Relaxed structures: Fd-3m MgSc2S4(100) on Fd-3m Si(100)

1 cell of MgSc2S4(100) on 4 of Si(100), with [011] along [011]; the film is strained by +2.1% and +2.1% in the plane and −2.6% along its normal. The learned potential PET-MAD placed the film on the substrate, for up to three pairs of terminations. DFT then relaxed up to 6 Å on each side of the interface, with the rest of the substrate held and the rest of the film rigid, and the same atoms of each slab alone.

The interface (8 H, 7 Mg, 28 S, 14 Sc and 68 Si atoms), relaxed in r2SCAN+rVV10:
125
Lattice="7.6806 0 0 0 7.6806 0 0 0 56" pbc="T T F"
H 1.923 1.66 6.744
H 5.763 1.66 6.744
H 1.923 5.5 6.744
H 5.763 5.5 6.744
H 1.915 3.691 7.894
H 5.755 3.691 7.894
H 1.915 7.531 7.894
H 5.755 7.531 7.894
Si 1.92 2.223 8.118
Si 5.76 2.223 8.118
Si 1.92 6.063 8.118
Si 5.76 6.063 8.118
Si 3.839 1.895 9.409
Si 7.679 1.895 9.409
Si 3.839 5.736 9.409
Si 7.679 5.736 9.409
Si 0 3.818 10.766
Si 3.841 3.818 10.766
Si 0 7.658 10.766
Si 3.841 7.658 10.766
Si 1.92 0.002 12.122
Si 5.76 0.002 12.122
Si 1.92 3.842 12.122
Si 5.76 3.842 12.122
Si 1.92 1.92 13.476
Si 5.76 1.92 13.476
Si 1.92 5.76 13.476
Si 5.76 5.76 13.476
Si 0 1.92 14.834
Si 3.84 1.92 14.834
Si 0 5.76 14.834
Si 3.84 5.76 14.834
Si 0 0 16.192
Si 3.84 0 16.192
Si 0 3.84 16.192
Si 3.84 3.84 16.192
Si 1.92 0 17.55
Si 5.76 0 17.55
Si 1.92 3.84 17.55
Si 5.76 3.84 17.55
Si 1.92 1.92 18.907
Si 5.76 1.92 18.907
Si 1.92 5.76 18.907
Si 5.76 5.76 18.907
Si 0 1.92 20.265
Si 3.84 1.92 20.265
Si 0 5.76 20.265
Si 3.84 5.76 20.265
Si 0 0 21.623
Si 3.84 0 21.623
Si 0 3.84 21.623
Si 3.84 3.84 21.623
Si 1.92 0 22.981
Si 5.76 0 22.981
Si 1.92 3.84 22.981
Si 5.76 3.84 22.981
Si 1.92 1.92 24.338
Si 5.76 1.92 24.338
Si 1.92 5.76 24.338
Si 5.76 5.76 24.338
Si 3.824 5.764 25.637
Si 7.671 1.917 25.654
Si 3.846 1.902 25.763
Si 0.023 5.764 25.762
Si 3.793 3.924 27.041
Si 0.018 0.082 27.08
Si 0.025 3.761 27.072
Si 3.844 7.576 27.084
Si 5.737 3.926 28.355
Si 5.787 7.521 28.445
Si 1.937 0.039 28.468
Si 1.921 3.757 28.498
Si 5.139 1.881 29.444
Si 1.263 5.743 29.635
Si 2.663 1.893 29.9
Si 6.428 5.731 29.944
S 6.382 2.388 31.134
Sc 4.455 4.096 31.095
S 2.553 5.778 31.366
Mg 2.512 0.418 32.249
S 0.416 0.301 33.567
S 4.607 0.289 33.566
Sc 6.361 2.256 33.649
S 0.333 4.147 33.567
S 4.578 4.162 33.572
Sc 6.411 6.032 33.654
Mg 2.397 4.192 34.804
Sc 0.599 0.329 36.141
Sc 4.396 0.321 36.118
S 2.496 2.091 36.144
S 6.333 6.252 36.142
S 6.324 2.042 36.19
S 2.492 6.242 36.166
Mg 6.341 4.156 37.426
S 0.741 0.324 38.697
S 4.261 0.301 38.7
Sc 2.5 2.232 38.72
S 4.26 4.142 38.742
S 0.741 4.165 38.743
Sc 2.501 6.072 38.722
Mg 6.344 0.318 40.016
S 2.492 2.396 41.286
S 6.331 2.397 41.333
Sc 0.583 4.156 41.312
Sc 4.423 4.159 41.308
S 2.514 5.917 41.289
S 6.355 5.917 41.331
Mg 2.5 0.316 42.605
S 0.388 0.378 43.844
Sc 6.265 2.233 43.91
S 0.347 4.144 43.888
S 4.598 4.168 43.853
Sc 6.285 6.135 43.893
S 4.536 0.351 43.988
Mg 2.496 3.915 44.987
S 2.419 6.164 46.098
Sc 0.624 0.366 46.302
S 6.404 6.296 46.411
S 6.376 2.054 46.545
Sc 4.322 0.268 46.709
S 2.458 2.175 46.704
Mg 7.353 4.193 47.274
Sc 2.798 5.189 48.331
S 4.015 7.118 48.959
S 0.72 4.798 49.262

The strained slab of Fd-3m MgSc2S4(100) alone (7 Mg, 28 S and 14 Sc atoms), relaxed in r2SCAN+rVV10:
49
Lattice="7.6806 0 0 0 7.6806 0 0 0 32" pbc="T T F"
S 3.17 5.941 6.729
S 5.469 2.617 7.052
Sc 3.539 3.861 7.653
Mg 2.535 7.02 8.693
Sc 6.275 2.321 9.289
S 0.503 4.202 9.322
S 0.402 0.29 9.477
S 4.634 0.243 9.614
Sc 6.397 6.029 9.715
S 4.508 4.236 9.892
Mg 2.265 4.169 11.019
S 6.368 2.121 12.03
Sc 0.578 0.394 12.107
Sc 4.478 0.374 12.13
S 2.488 6.31 12.145
S 2.51 2.064 12.167
S 6.4 6.268 12.175
Mg 6.335 4.154 13.417
S 0.735 0.322 14.688
S 4.256 0.299 14.691
Sc 2.494 2.23 14.711
S 4.255 4.139 14.732
S 0.735 4.163 14.734
Sc 2.496 6.07 14.713
Mg 6.338 0.316 16.006
S 2.486 2.394 17.277
S 6.326 2.395 17.324
Sc 0.577 4.153 17.303
Sc 4.418 4.156 17.298
S 2.508 5.914 17.28
S 6.35 5.914 17.322
Mg 2.495 0.314 18.595
S 0.382 0.375 19.835
S 4.593 4.166 19.844
Sc 6.26 2.231 19.901
S 0.342 4.142 19.879
Sc 6.28 6.133 19.884
S 4.531 0.349 19.979
Mg 2.49 3.913 20.978
S 2.414 6.161 22.089
Sc 0.619 0.364 22.292
S 6.399 6.294 22.402
S 6.37 2.052 22.536
Sc 4.316 0.266 22.7
S 2.452 2.173 22.695
Mg 7.348 4.191 23.265
Sc 2.792 5.186 24.322
S 4.009 7.116 24.95
S 0.714 4.795 25.253
